Relaxed structures: P63mc PbI2(0001) [4H polytype] on Pnnm InS(010)

2 cells of PbI2(0001) on 2 of InS(010), with [11-20] along [100]; the film is strained by −0.1% and −1.8% in the plane and +1.0% along its normal. The learned potential PET-MAD placed the film on the substrate, for up to three pairs of terminations. DFT then relaxed up to 6 Å on each side of the interface, with the rest of the substrate held and the rest of the film rigid, and the same atoms of each slab alone.

The interface (16 I, 20 In, 8 Pb and 20 S atoms), relaxed in r2SCAN+rVV10:
64
Lattice="0 4.4877 0 -7.9088 0 0 0 0 67.2" pbc="T T F"
S -5.947 1.84 6.617
S -1.993 1.84 6.617
In -3.974 0.785 7.601
In -0.019 0.785 7.601
In -7.908 3.924 10.028
In -3.953 3.924 10.028
S -5.932 2.329 10.364
S -1.977 2.329 10.364
S -3.954 0.085 12.46
S 0 0.085 12.46
In -5.932 1.684 12.821
In -1.977 1.684 12.821
In -5.932 2.804 15.371
In -1.977 2.804 15.371
S -3.954 4.403 15.732
S 0 4.403 15.732
S -5.932 2.159 17.81
S -1.977 2.159 17.81
In -3.954 0.56 18.171
In 0 0.56 18.171
In -3.954 3.928 20.721
In 0 3.928 20.721
S -5.932 2.328 21.082
S -1.977 2.328 21.082
S -3.954 0.085 23.16
S 0 0.085 23.16
In -5.932 1.684 23.521
In -1.977 1.684 23.521
In -5.932 2.804 26.071
In -1.977 2.804 26.071
S -3.954 4.403 26.432
S 0 4.403 26.432
S -5.938 2.162 28.524
S -1.981 2.163 28.523
In -3.959 0.565 28.867
In -0.005 0.56 28.866
In -0.032 3.645 31.259
In -3.987 3.663 31.264
S -5.958 2.628 32.264
S -2.015 2.623 32.257
I -3.986 0.896 35.303
I -0.067 3.205 35.434
Pb -5.328 3.166 37.222
Pb -1.415 0.94 37.307
I -6.656 0.913 39.134
I -2.743 3.191 39.194
I -4.083 0.935 42.487
I -0.129 3.178 42.487
Pb -6.707 0.937 44.394
Pb -2.752 3.181 44.394
I -1.421 0.936 46.298
I -5.375 3.18 46.298
I -4.049 0.932 49.617
I -0.094 3.176 49.617
Pb -1.428 0.932 51.524
Pb -5.382 3.176 51.524
I -6.717 0.933 53.428
I -2.763 3.177 53.428
I -4.105 0.932 56.766
I -0.151 3.176 56.766
Pb -6.723 0.935 58.666
Pb -2.769 3.179 58.666
I -1.434 0.931 60.575
I -5.389 3.175 60.575

The strained slab of P63mc PbI2(0001) [4H polytype] alone (16 I and 8 Pb atoms), relaxed in r2SCAN+rVV10:
24
Lattice="0 4.4877 0 -7.9088 0 0 0 0 38.4" pbc="T T F"
I -4.028 0.931 6.583
I -0.072 3.17 6.58
Pb -1.406 0.93 8.489
Pb -5.362 3.178 8.491
I -6.698 0.931 10.394
I -2.741 3.171 10.392
I -4.089 0.936 13.732
I -0.135 3.18 13.732
Pb -6.713 0.939 15.639
Pb -2.758 3.182 15.639
I -1.427 0.937 17.544
I -5.381 3.181 17.544
I -4.055 0.933 20.863
I -0.1 3.177 20.863
Pb -1.434 0.934 22.77
Pb -5.388 3.177 22.77
I -6.723 0.934 24.674
I -2.768 3.178 24.674
I -4.111 0.934 28.011
I -0.157 3.178 28.011
Pb -6.729 0.936 29.911
Pb -2.775 3.18 29.911
I -1.44 0.932 31.82
I -5.395 3.176 31.82
